Relaxed crystal structures

In3BiTe (P21/m), relaxed in r2SCAN+rVV10:
{"group": "P2_1/m", "cell": {"a": 7.322, "b": 4.682, "c": 9.878, "beta": 109.85}, "sites": [["In", "2e", 0.0026, 0.25, 0.3947], ["In", "2e", 0.6281, 0.25, 0.6151], ["In", "2e", 0.7003, 0.25, 0.9808], ["Bi", "2e", 0.5499, 0.25, 0.29], ["Te", "2e", 0.0253, 0.25, 0.8273]]}

In3Bi (Pm-3m), relaxed in r2SCAN+rVV10:
{"group": "Pm-3m", "cell": {"a": 4.803}, "sites": [["Bi", "1a", 0, 0, 0], ["In", "3c", 0, 0.5, 0.5]]}

In2Bi (P63/mmc), relaxed in r2SCAN+rVV10:
{"group": "P6_3/mmc", "cell": {"a": 5.494, "c": 6.492}, "sites": [["In", "2a", 0, 0, 0], ["In", "2d", "1/3", "2/3", 0.75], ["Bi", "2c", "1/3", "2/3", 0.25]]}

In8Bi (I4/mmm), relaxed in r2SCAN+rVV10:
{"group": "I4/mmm", "cell": {"a": 10.346, "c": 4.461}, "sites": [["Bi", "2a", 0, 0, 0], ["In", "8h", 0.3305, 0.3305, 0], ["In", "8i", 0.3366, 0, 0]]}

In5Te (P-3m1), relaxed in r2SCAN+rVV10:
{"group": "P-3m1", "cell": {"a": 4.079, "c": 11.785}, "sites": [["Te", "1a", 0, 0, 0], ["In", "2d", "1/3", "2/3", 0.1655], ["In", "2d", "1/3", "2/3", 0.6656], ["In", "1b", 0, 0, 0.5]]}

In8Te (P-3m1), relaxed in r2SCAN+rVV10:
{"group": "P-3m1", "cell": {"a": 3.983, "c": 18.222}, "sites": [["Te", "1a", 0, 0, 0], ["In", "2d", "1/3", "2/3", 0.1088], ["In", "2d", "1/3", "2/3", 0.7789], ["In", "2c", 0, 0, 0.3327], ["In", "2d", "1/3", "2/3", 0.4443]]}

In8Bi (P-31m), relaxed in r2SCAN+rVV10:
{"group": "P-31m", "cell": {"a": 5.813, "c": 8.167}, "sites": [["Bi", "1a", 0, 0, 0], ["In", "2c", "1/3", "2/3", 0], ["In", "6k", 0.3344, 0, 0.3367]]}
